Relaxed structures from a DFT study of these cases:
- the reaction Mg* + CO(g) → Mg(CO)* at a top Mg atom (originally bonded to 5 Cl) on MgCl2(10-14)
- the reaction Mg(CO)* + 2 Cl* → Mg vacancy + MgCl2(CO)(g) at a top Mg atom (originally bonded to 5 Cl) on MgCl2(10-14)
- the reaction Mg* + 2 Cl* → Mg vacancy + MgCl2(g) at a top Mg atom (originally bonded to 5 Cl) on MgCl2(10-14)
- the reaction Mg* + 2 Cl* + CO(g) → Mg vacancy + MgCl2(CO)(g) at a top Mg atom (originally bonded to 5 Cl) on MgCl2(10-14)
- the etch reaction MgCl2(s) + CO(g) → MgCl2(CO)(g) of bulk MgCl2 (R-3m)
- a top Mg atom (originally bonded to 5 Cl) carrying 1 CO on MgCl2(10-14)

They can include metastable forms and reference structures, such as a clean host or a free molecule. Learned potentials proposed many of the starting structures, and made any amorphous part.

A slab (1 C, 48 Cl, 24 Mg and 1 O atoms), relaxed in r2SCAN+rVV10 with the first 18 atoms held:
74
Lattice="13.0282 0 0 -5.1109 11.9838 0 0 0 27.5" pbc="T T F"
Cl 9.892 1.832 6.002
Cl 6.869 3.83 6.003
Cl 3.846 5.826 6.003
Cl 0.823 7.823 6.002
Cl -2.2 9.82 6
Cl 7.805 11.818 6
Cl 5.068 1.102 6.438
Cl 2.045 3.099 6.439
Cl -0.978 5.096 6.438
Cl 9.027 7.093 6.437
Cl 6.004 9.091 6.437
Cl 2.981 11.088 6.437
Mg 7.574 1.609 6.532
Mg 4.551 3.606 6.533
Mg 1.528 5.603 6.533
Mg -1.496 7.6 6.531
Mg 8.51 9.597 6.531
Mg 5.486 11.595 6.531
Mg 4.963 0.938 8.92
Mg 1.93 2.93 8.919
Mg -1.09 4.927 8.923
Mg 8.916 6.923 8.919
Mg 5.894 8.926 8.918
Mg 2.873 10.924 8.92
Cl 2.51 0.509 8.966
Cl 7.435 1.392 8.959
Cl -0.524 2.506 8.982
Cl 4.405 3.386 8.958
Cl 9.491 4.499 8.982
Cl 1.381 5.381 8.958
Cl 6.464 6.504 8.966
Cl -1.641 7.379 8.957
Cl 3.443 8.502 8.968
Cl 8.367 9.378 8.956
Cl 0.422 10.498 8.969
Cl 5.343 11.38 8.958
Cl 4.898 0.839 11.436
Cl 1.877 2.835 11.434
Cl 6.949 3.963 11.435
Cl -1.148 4.838 11.446
Cl 3.925 5.958 11.44
Cl 8.851 6.835 11.435
Cl 0.91 7.95 11.44
Cl 5.831 8.831 11.435
Cl -2.109 9.943 11.436
Cl 2.809 10.827 11.438
Cl 7.899 11.943 11.433
Mg 2.448 0.413 11.479
Cl 9.983 1.97 11.544
Mg -0.581 2.411 11.502
Mg 9.429 4.408 11.503
Mg 6.4 6.411 11.483
Mg 3.382 8.409 11.486
Mg 0.362 10.402 11.484
Mg 6.786 3.742 13.849
Mg 7.754 11.708 13.848
Mg 3.767 5.731 13.859
Mg 0.756 7.724 13.86
Mg -2.261 9.71 13.856
Cl 2.343 0.225 13.968
Mg 9.853 1.778 14.023
Cl -0.618 2.232 13.984
Cl 9.274 4.301 13.986
Cl 6.269 6.241 13.969
Cl 3.258 8.23 13.973
Cl 0.242 10.218 13.972
Cl 7.477 1.521 14.366
Cl 4.467 3.508 14.382
Cl 1.449 5.501 14.394
Cl -1.562 7.487 14.388
Cl 8.449 9.484 14.383
Cl 5.44 11.475 14.361
C 10.123 2.158 16.331
O 10.254 2.323 17.433

A molecule (1 C, 2 Cl, 1 Mg and 1 O atoms), relaxed in r2SCAN+rVV10:
5
pbc="F F F"
Mg 0.08 -0.764 -0.649
Cl -1.247 -0.046 -2.236
Cl 1.465 -2.063 0.442
C -0.104 1.011 0.862
O -0.194 1.863 1.582
